Relaxed structures: Pnma SnS(100) on F-43m CdS(110)

4 cells of SnS(100) on 3 of CdS(110), with [010] along [1-10]; the film is strained by +4.6% and −0.7% in the plane and −1.1% along its normal. The learned potential PET-MAD placed the film on the substrate, for up to three pairs of terminations. DFT then relaxed up to 6 Å on each side of the interface, with the rest of the substrate held and the rest of the film rigid, and the same atoms of each slab alone.

The interface (33 Cd, 65 S and 32 Sn atoms), relaxed in r2SCAN+rVV10:
130
Lattice="4.1451 0 0 0 17.5861 0 0 0 57.6" pbc="T T F"
S 2.08 1.59 7.243
S 2.08 7.452 7.243
S 2.08 13.314 7.243
Cd 0.007 0.443 7.892
Cd 0.007 6.305 7.892
Cd 0.007 12.167 7.892
Cd 2.078 2.965 9.34
Cd 2.078 8.827 9.34
Cd 2.078 14.689 9.34
S 0.005 4.418 9.509
S 0.005 10.28 9.509
S 0.005 16.142 9.509
S 2.076 1.511 11.481
S 2.076 7.373 11.481
S 2.076 13.235 11.481
Cd 0.003 0.048 11.575
Cd 0.003 5.91 11.575
Cd 0.003 11.772 11.575
Cd 2.072 2.931 13.585
S 0 4.397 13.585
Cd 2.072 8.793 13.585
S 0 10.258 13.585
Cd 2.072 14.655 13.585
S 0 16.121 13.585
Cd 0 0 15.658
S 2.072 1.466 15.658
Cd 0 5.862 15.658
S 2.072 7.328 15.658
Cd 0 11.724 15.658
S 2.072 13.19 15.658
Cd 2.072 2.931 17.73
S 0 4.397 17.73
Cd 2.072 8.793 17.73
S 0 10.258 17.73
Cd 2.072 14.655 17.73
S 0 16.121 17.73
Cd 0 0 19.803
S 2.072 1.466 19.803
Cd 0 5.862 19.803
S 2.072 7.328 19.803
Cd 0 11.724 19.803
S 2.072 13.19 19.803
Cd 2.072 2.931 21.875
S 0 4.397 21.875
Cd 2.072 8.793 21.875
S 0 10.258 21.875
Cd 2.072 14.655 21.875
S 0 16.121 21.875
Cd 4.126 0.002 23.921
S 2.054 1.471 23.95
Cd 4.125 5.873 23.939
S 2.053 7.326 23.927
S 2.053 13.18 23.93
Cd 4.125 11.711 23.974
Cd 2.037 2.987 25.993
S 4.11 4.428 26.038
Cd 2.031 8.828 25.965
Cd 2.036 14.62 26.02
S 4.109 16.109 26.005
S 4.104 10.267 26.074
Cd 4.099 0.404 27.626
Cd 4.094 6.051 27.971
S 2.022 7.372 28.013
S 2.027 1.64 28.117
Cd 4.087 11.775 28.132
S 2.016 13.174 28.053
Sn 1.992 8.642 30.628
Sn 1.983 3.936 30.654
S 4.063 6.901 30.927
S 4.061 11.382 30.894
Sn 1.992 13.222 30.959
Sn 1.981 17.244 30.999
S 4.057 2.319 31.132
S 4.054 15.547 31.3
S 1.987 4.642 33.156
S 1.988 8.994 33.327
S 1.984 0.297 33.484
Sn 4.061 6.348 33.485
Sn 4.061 10.665 33.562
Sn 4.057 1.993 33.734
S 1.984 13.373 33.653
Sn 4.056 15.034 33.916
Sn 1.987 3.054 36.339
Sn 1.987 7.45 36.339
Sn 1.987 11.847 36.339
Sn 1.987 16.243 36.339
S 4.054 0.323 36.674
S 4.054 4.72 36.674
S 4.054 9.116 36.674
S 4.054 13.513 36.674
S 1.983 2.519 38.908
S 1.983 6.915 38.908
S 1.983 11.312 38.908
S 1.983 15.708 38.908
Sn 4.056 0.851 39.243
Sn 4.056 5.248 39.243
Sn 4.056 9.644 39.243
Sn 4.056 14.041 39.243
Sn 1.98 4.143 41.862
Sn 1.98 8.539 41.862
Sn 1.98 12.936 41.862
Sn 1.98 17.332 41.862
S 4.057 2.477 42.202
S 4.057 6.873 42.202
S 4.057 11.27 42.202
S 4.057 15.666 42.202
S 1.983 0.283 44.428
S 1.983 4.679 44.428
S 1.983 9.076 44.428
S 1.983 13.472 44.428
Sn 4.055 1.949 44.77
Sn 4.055 6.345 44.77
Sn 4.055 10.742 44.77
Sn 4.055 15.138 44.77
Sn 1.98 2.988 47.444
Sn 1.98 7.385 47.444
Sn 1.98 11.781 47.444
Sn 1.98 16.178 47.444
S 4.052 0.28 47.765
S 4.052 4.677 47.765
S 4.052 9.073 47.765
S 4.052 13.47 47.765
S 1.984 2.472 49.98
S 1.984 6.868 49.98
S 1.984 11.265 49.98
S 1.984 15.661 49.98
Sn 4.055 0.762 50.306
Sn 4.055 5.159 50.306
Sn 4.055 9.555 50.306
Sn 4.055 13.952 50.306

The strained slab of Pnma SnS(100) alone (32 S and 32 Sn atoms), relaxed in r2SCAN+rVV10:
64
Lattice="4.1451 0 0 0 17.5861 0 0 0 33.6" pbc="T T F"
Sn 1.97 4.22 7.064
Sn 1.971 8.618 7.06
Sn 1.971 13.013 7.06
Sn 1.972 17.407 7.062
S 4.043 2.522 7.392
S 4.043 6.921 7.392
S 4.044 11.316 7.39
S 4.044 15.71 7.389
S 1.971 0.318 9.59
S 1.971 4.715 9.593
S 1.971 9.112 9.59
S 1.971 13.508 9.589
Sn 4.043 2.01 9.933
Sn 4.043 6.407 9.933
Sn 4.044 10.804 9.931
Sn 4.044 15.2 9.931
Sn 1.978 3.052 12.591
Sn 1.978 7.449 12.591
Sn 1.978 11.845 12.591
Sn 1.978 16.242 12.591
S 4.045 0.322 12.925
S 4.045 4.718 12.925
S 4.045 9.115 12.925
S 4.045 13.511 12.925
S 1.974 2.517 15.159
S 1.974 6.913 15.159
S 1.974 11.31 15.159
S 1.974 15.707 15.159
Sn 4.047 0.85 15.495
Sn 4.047 5.246 15.495
Sn 4.047 9.643 15.495
Sn 4.047 14.039 15.495
Sn 1.971 4.141 18.114
Sn 1.971 8.538 18.114
Sn 1.971 12.934 18.114
Sn 1.971 17.331 18.114
S 4.048 2.475 18.454
S 4.048 6.872 18.454
S 4.048 11.268 18.454
S 4.048 15.665 18.454
S 1.974 0.281 20.679
S 1.974 4.678 20.679
S 1.974 9.074 20.679
S 1.974 13.471 20.679
Sn 4.046 1.947 21.021
Sn 4.046 6.344 21.021
Sn 4.046 10.74 21.021
Sn 4.046 15.137 21.021
Sn 1.971 2.986 23.695
Sn 1.971 7.383 23.695
Sn 1.971 11.78 23.695
Sn 1.971 16.176 23.695
S 4.043 0.279 24.016
S 4.043 4.675 24.016
S 4.043 9.072 24.016
S 4.043 13.468 24.016
S 1.975 2.47 26.231
S 1.975 6.867 26.231
S 1.975 11.263 26.231
S 1.975 15.66 26.231
Sn 4.046 0.761 26.557
Sn 4.046 5.157 26.557
Sn 4.046 9.553 26.557
Sn 4.046 13.95 26.557
